Relaxed structures from a DFT study of an O vacancy near the interface of amorphous SiO2 on amorphous InGaZnO4 (model 2)

They can include metastable forms and reference structures, such as a clean host or a free molecule. Learned potentials proposed many of the starting structures, and made any amorphous part.

A reaction's end (Ga20HIn20O149Si35Zn20, charge +1), relaxed in HSE06:
245
Lattice="11 0 0 0 11 0 0 0 26.7144" pbc="T T T"
In 10.944 8.969 0.04
O 6.984 1.385 0.101
In 8.377 5.743 0.123
O 3.398 9.004 0.109
Zn 9.011 1.123 0.224
O 7.235 3.905 0.541
Zn 10.652 3.511 0.684
O 6.71 6.9 0.722
Zn 5.847 0.169 0.972
O 6.682 9.44 0.99
O 9.72 10.491 0.958
Ga 2.479 10.502 1.084
Zn 2.593 7.519 1.215
O 9.681 7.75 1.25
O 3.958 6.292 1.745
O 9.461 2.353 1.786
Zn 2.276 2.558 1.783
O 1.373 9.148 1.781
O 4.176 10.992 1.774
O 1.585 0.83 2.148
O 0.943 4.063 2.068
O 9.045 5.293 2.103
In 8.465 9.203 2.234
Zn 10.522 0.713 2.447
Zn 10.682 6.534 2.355
In 7.874 3.418 2.611
In 5.731 6.669 2.6
O 1.472 6.83 2.933
O 3.491 3.354 2.97
In 2.853 5.276 3.227
O 6.567 2 3.363
O 7.463 7.636 3.457
Ga 4.52 10.271 3.465
O 8.905 10.781 3.518
Ga 1.599 8.588 3.632
O 6.739 5.074 3.66
O 3.484 8.778 3.734
Ga 8.476 5.967 3.843
O 6.313 10.195 3.791
In 0.066 3.619 3.882
Zn 4.778 2.413 4.028
O 0.135 1.637 4.242
Zn 1.881 0.811 4.276
Ga 7.337 0.657 4.404
O 9.126 4.051 4.407
O 4.433 6.284 4.438
O 10.06 6.701 4.414
O 3.826 0.636 4.497
O 0.878 10.004 4.615
Zn 10.054 0.095 5.15
O 1.533 4.662 5.104
Zn 6.859 8.69 5.124
Ga 5.717 5.161 5.349
Ga 3.689 7.735 5.468
O 1.759 7.789 5.546
O 8.585 1.335 5.628
O 4.543 3.677 5.589
O 5.002 9.023 5.981
In 0.231 6.364 6.123
O 8.288 9.565 6.119
Ga 2.758 3.636 6.156
O 6.628 6.732 6.158
O 6.135 0.979 6.27
O 2.336 1.828 6.293
In 8.982 3.235 6.402
O 7.02 4.231 6.435
In 4.279 0.085 6.519
Ga 1.071 9.496 6.467
O 10.98 10.991 6.926
O 3.931 6.703 7.048
O 9.529 5.323 7.101
Zn 7.824 0.377 7.277
Zn 6.134 2.692 7.301
O 2.673 9.898 7.269
Ga 0.868 1.51 7.419
O 10.84 3.026 7.377
Ga 7.715 5.795 7.351
Zn 5.527 7.761 7.503
O 10.855 8.343 7.463
Ga 9.031 8.835 7.591
O 2.796 4.132 7.912
O 8.043 2.269 8.135
O 1.04 6.115 8.184
Ga 2.943 5.964 8.377
O 8.197 7.4 8.379
O 4.379 0.633 8.6
Zn 10.912 4.546 8.586
O 8.366 10.125 8.795
Zn 3.304 2.532 8.912
O 5.388 3.077 9.037
O 1.613 1.497 9.107
O 7.172 5.259 9.104
O 5.407 8.756 9.072
Ga 0.643 7.831 9.245
In 3.526 9.718 9.171
O 2.552 7.759 9.565
Ga 8.605 2.714 9.804
O 4.141 5.767 9.827
Ga 8.693 6.195 9.845
Ga 5.627 4.665 9.945
Zn 9.845 10.579 10.001
O 9.498 4.401 10.131
O 0.508 9.585 10.074
O 9.939 1.515 10.237
O 10.306 7.095 10.259
In 7.036 8.97 10.29
In 5.258 1.34 10.414
Ga 0.672 2.013 10.572
O 3.703 2.655 10.896
O 1.057 3.8 10.944
O 7.349 2.18 11.085
Ga 3.674 7.1 11.136
O 3.483 10.595 11.055
O 7.865 7.148 11.214
O 6.113 10.648 11.307
O 8.739 9.743 11.519
Ga 2.755 3.919 11.726
O 5.882 4.781 11.786
In 1.572 10.136 11.773
Zn 10.596 4.7 11.92
O 5.283 7.869 11.874
O 0.93 1.118 12.147
O 2.979 5.713 12.261
In 9.641 7.962 12.265
O 2.705 8.295 12.295
In 7.703 0.442 12.365
Zn 6.873 3.389 12.657
In 4.42 9.666 12.71
In 6.665 6.451 12.798
O 10.764 6.327 12.865
Zn 1.431 7.122 13.199
O 0.315 9.061 13.36
O 6.271 1.773 13.468
O 2.63 3.489 13.518
O 10.323 3.389 13.587
O 8.052 4.689 13.56
O 2.433 10.52 13.823
O 8.896 0.593 13.936
In 1.008 2.132 13.93
O 8.155 7.581 13.885
O 5.52 10.446 14.225
In 3.474 5.207 14.27
Si 9.157 4.012 14.547
O 5.266 6.36 14.477
Si 1.141 9.893 14.52
Si 5.65 0.964 14.731
O 0.16 0.101 15.025
O 4.241 1.656 15.149
O 2.186 6.599 15.136
Si 9.53 10.924 15.209
Si 8.202 8.071 15.421
O 8.321 2.971 15.472
O 9.091 9.402 15.471
O 9.888 4.934 15.685
O 1.731 2.479 15.78
Si 5.316 7.337 15.8
O 4.029 8.317 15.831
O 1.448 9 15.832
O 6.65 8.202 15.9
O 6.603 1.087 16.053
Si 3.28 2.523 16.073
O 3.932 4.117 16.139
Si 2.505 7.837 16.136
Si 7.974 1.798 16.518
O 8.86 7.113 16.543
O 9.185 0.732 16.565
Si 9.47 5.716 17.016
O 5.12 6.318 17.047
Si 4.708 4.818 17.438
O 3.446 2.118 17.627
O 2.396 7.535 17.738
O 6.009 3.99 17.793
O 7.917 2.362 18.034
O 8.445 4.951 18.006
O 10.775 5.995 17.987
O 1.073 0.877 18.166
Si 7.432 3.804 18.532
Si 2.295 1.844 18.693
O 3.731 4.867 18.706
O 10.51 9.671 18.729
Si 0.098 0.137 19.194
O 1.545 3.153 19.264
Si 2.477 7.961 19.274
Si 10.827 6.329 19.546
O 3.002 9.436 19.561
O 9.886 0.939 19.889
O 3.13 1.09 19.863
O 0.856 7.746 19.852
O 9.587 7.301 19.991
Si 10.348 8.74 20.044
O 7.294 3.874 20.135
Si 3.807 5.423 20.226
O 3.305 6.955 20.177
O 0.285 5.113 20.456
O 1.041 10.729 20.489
Si 2.657 10.709 20.525
Si 1.37 3.891 20.685
O 5.282 5.395 20.807
O 2.77 4.568 21.112
Si 9.423 0.291 21.318
O 9.87 9.657 21.264
O 7.822 0.248 21.438
Si 6.474 4.472 21.403
H 7.446 8.761 21.389
O 0.945 2.816 21.778
O 3.187 10.602 22.004
O 5.789 3.274 22.246
Si 7.229 9.927 22.234
O 7.407 5.399 22.292
O 5.64 9.965 22.437
O 10.122 1.084 22.519
Si 0.239 2.12 23.06
Si 4.367 10.667 23.103
O 8.387 7.627 23.326
O 9.752 5.561 23.429
O 4.812 1.157 23.499
Si 8.212 6.037 23.545
Si 5.28 2.689 23.653
O 8.023 10.041 23.664
O 10.614 3.281 23.949
O 1.268 1.341 24.037
O 3.957 3.446 24.238
O 1.149 5.469 24.352
Si 8.787 8.788 24.384
O 3.796 9.871 24.364
Si 10.672 4.8 24.482
O 6.472 2.867 24.744
O 3.153 7.279 24.772
O 10.308 9.012 24.791
O 7.579 5.68 24.95
Si 2.096 6.22 25.435
Si 3.908 8.604 25.359
O 5.495 8.305 25.48
Si 1.172 1.313 25.67
Si 3.507 3.509 25.79
O 8.058 8.414 25.791
O 10.17 4.838 26.035
O 2.939 4.974 26.117
O 10.772 1.863 26.235
O 2.341 2.412 26.236
O 1.519 10.846 26.223
Si 6.392 2.857 26.371
O 1.251 7.039 26.539
Si 6.663 8.268 26.569
O 4.785 3.035 26.694

A reaction's end (Ga20HIn20O149Si35Zn20, charge +1), relaxed in HSE06:
245
Lattice="11 0 0 0 11 0 0 0 26.7144" pbc="T T T"
O 6.979 1.365 0.14
In 8.355 5.667 0.091
In 0.044 9.018 0.101
O 3.559 9.102 0.063
Zn 9.037 1.125 0.239
O 7.255 3.865 0.524
Zn 10.712 3.513 0.646
O 6.754 6.859 0.76
O 6.846 9.427 0.95
Zn 5.922 0.099 1.032
O 9.79 10.531 0.991
Ga 2.572 10.55 1.099
Zn 2.741 7.599 1.229
O 9.818 7.836 1.354
O 4.02 6.285 1.718
O 4.248 0.007 1.824
O 9.505 2.381 1.752
Zn 2.341 2.59 1.771
O 1.517 9.176 1.795
O 0.984 4.078 2.048
O 1.651 0.868 2.141
O 9.067 5.309 2.078
In 8.556 9.216 2.297
Zn 10.577 0.75 2.45
Zn 10.747 6.514 2.361
In 7.918 3.413 2.623
In 5.771 6.665 2.631
O 1.532 6.844 2.938
O 3.56 3.381 2.95
In 2.895 5.292 3.219
O 6.608 2.006 3.384
O 7.506 7.638 3.474
Ga 4.564 10.271 3.516
O 8.943 10.821 3.54
Ga 1.657 8.591 3.644
O 6.778 5.069 3.663
O 3.547 8.764 3.745
Ga 8.517 5.969 3.831
O 6.364 10.196 3.787
In 0.111 3.638 3.876
Zn 4.812 2.416 4.034
O 0.171 1.651 4.223
Zn 1.919 0.826 4.295
Ga 7.362 0.667 4.443
O 9.165 4.045 4.392
O 4.466 6.281 4.438
O 10.109 6.676 4.411
O 3.865 0.641 4.526
O 0.931 10.012 4.612
O 1.572 4.668 5.094
Zn 6.895 8.685 5.141
Zn 10.09 0.113 5.156
Ga 5.748 5.154 5.351
Ga 3.726 7.732 5.485
O 4.57 3.675 5.594
O 1.795 7.793 5.555
O 8.624 1.348 5.654
O 5.039 9.025 5.99
In 0.258 6.368 6.137
O 8.322 9.575 6.116
Ga 2.784 3.644 6.16
O 6.643 6.731 6.153
O 6.172 0.975 6.27
O 2.347 1.84 6.284
In 9.013 3.248 6.411
O 7.05 4.228 6.427
In 4.319 0.078 6.548
Ga 1.104 9.499 6.471
O 0.012 10.995 6.916
O 9.549 5.321 7.095
O 3.958 6.701 7.058
Zn 7.86 0.392 7.303
Zn 6.163 2.697 7.308
Ga 7.739 5.8 7.341
O 2.703 9.898 7.279
Ga 0.887 1.516 7.42
O 10.865 3.036 7.387
Zn 5.557 7.753 7.521
O 10.876 8.345 7.454
Ga 9.053 8.844 7.595
O 2.819 4.141 7.913
O 8.05 2.281 8.15
O 1.048 6.109 8.188
Ga 2.953 5.976 8.387
O 8.215 7.401 8.354
O 4.402 0.633 8.617
Zn 10.918 4.545 8.616
O 8.37 10.123 8.8
Zn 3.318 2.532 8.903
O 5.402 3.083 9.036
O 1.633 1.486 9.101
O 7.168 5.277 9.084
O 5.416 8.761 9.079
Ga 0.641 7.835 9.247
In 3.536 9.719 9.195
O 2.548 7.757 9.563
Ga 8.592 2.714 9.832
O 4.147 5.776 9.836
Ga 8.681 6.209 9.841
Ga 5.636 4.673 9.94
Zn 9.818 10.587 10.044
O 9.477 4.408 10.142
O 0.483 9.587 10.063
O 9.942 1.521 10.208
O 10.296 7.1 10.252
In 7.022 8.997 10.314
In 5.272 1.366 10.432
Ga 0.674 1.998 10.555
O 3.693 2.651 10.878
O 1.029 3.791 10.931
O 7.347 2.181 11.125
O 3.459 10.569 11.08
Ga 3.659 7.084 11.161
O 7.839 7.164 11.195
O 6.083 10.662 11.323
O 8.703 9.764 11.547
Ga 2.729 3.897 11.712
O 5.909 4.77 11.769
In 1.542 10.109 11.768
Zn 10.561 4.691 11.927
O 5.249 7.874 11.91
O 0.901 1.098 12.133
O 2.964 5.675 12.265
In 9.615 7.968 12.265
O 2.661 8.261 12.296
In 7.625 0.435 12.443
Zn 6.899 3.41 12.703
In 6.643 6.446 12.789
In 4.361 9.652 12.769
O 10.72 6.324 12.857
Zn 1.411 7.056 13.186
O 0.268 9.063 13.325
O 6.182 1.837 13.513
O 2.605 3.416 13.489
O 10.322 3.479 13.649
O 8.048 4.743 13.597
O 8.104 7.607 13.849
O 2.41 10.471 13.827
O 8.935 0.715 13.901
In 0.933 2.126 13.901
O 5.54 10.483 14.212
In 3.439 5.105 14.282
O 5.244 6.232 14.456
Si 1.102 9.851 14.507
Si 9.158 4.108 14.614
Si 5.596 0.993 14.773
O 0.134 0.06 15.026
O 2.128 6.507 15.085
Si 9.498 10.974 15.179
O 4.159 1.567 15.268
Si 8.11 8.12 15.377
O 8.936 9.489 15.382
O 8.31 3.033 15.491
O 3.978 8.227 15.693
O 1.612 2.44 15.755
O 9.843 5.031 15.791
Si 5.258 7.241 15.754
O 6.551 8.166 15.841
O 1.394 8.913 15.787
O 6.588 1.139 16.065
Si 3.139 2.426 16.146
Si 2.465 7.753 16.073
O 3.818 4.011 16.19
O 9.17 0.77 16.541
Si 7.971 1.843 16.514
O 8.792 7.232 16.523
O 5.065 6.226 17.007
Si 9.355 5.853 17.096
Si 4.626 4.742 17.445
O 2.452 7.437 17.649
O 3.145 1.976 17.691
O 5.902 3.873 17.82
O 8.215 5.06 17.926
O 7.943 2.4 18.039
O 10.469 6.241 18.209
O 0.735 0.773 18.427
Si 7.368 3.825 18.495
O 3.671 4.794 18.723
Si 1.998 1.785 18.793
Si 2.521 7.884 19.194
O 1.354 3.183 19.289
O 2.954 9.428 19.388
O 9.772 9.843 19.378
Si 10.873 0.051 19.59
Si 10.787 6.588 19.756
O 1.077 7.549 19.828
O 2.865 1.07 19.967
O 3.609 7.032 20.023
O 7.299 3.884 20.107
Si 3.761 5.444 20.202
O 10.013 1.188 20.409
O 0.052 5.168 20.514
O 9.623 7.489 20.515
Si 2.579 10.571 20.477
O 0.976 10.468 20.641
Si 1.193 4.018 20.666
Si 9.232 9.045 20.731
O 5.172 5.208 20.9
O 2.576 4.769 21.051
Si 6.486 4.44 21.387
O 7.838 0.512 21.829
Si 9.543 0.661 21.847
H 7.198 1.245 21.824
O 0.924 2.905 21.807
O 9.852 10.061 21.939
O 3.348 10.403 21.861
O 5.822 9.74 22.13
O 6.031 3.131 22.241
O 7.367 5.458 22.241
Si 7.423 9.761 22.17
Si 4.569 10.493 22.884
O 9.997 1.628 23.016
O 5.111 0.983 23.209
Si 0.468 2.345 23.235
O 8.723 7.446 23.345
O 9.656 5.064 23.422
Si 8.257 5.885 23.523
Si 5.386 2.527 23.595
O 7.916 9.773 23.717
O 1.359 1.246 24.022
O 3.998 3.191 24.128
O 4.071 9.838 24.246
O 0.503 3.55 24.269
O 0.97 6.053 24.291
Si 8.9 8.651 24.431
Si 10.801 4.964 24.536
O 6.512 2.728 24.742
O 3.281 7.352 24.754
O 7.548 5.617 24.908
O 10.355 9.098 24.857
Si 4.076 8.645 25.335
Si 2.135 6.38 25.368
O 5.643 8.277 25.48
Si 1.215 1.284 25.664
Si 3.504 3.476 25.658
O 2.862 4.946 25.789
O 8.194 8.172 25.815
O 10.236 4.945 26.067
O 10.796 1.849 26.181
O 2.392 2.378 26.221
O 1.564 10.828 26.248
Si 6.389 2.823 26.37
O 4.79 3.132 26.613
O 1.407 7.13 26.591
Si 6.782 8.211 26.591
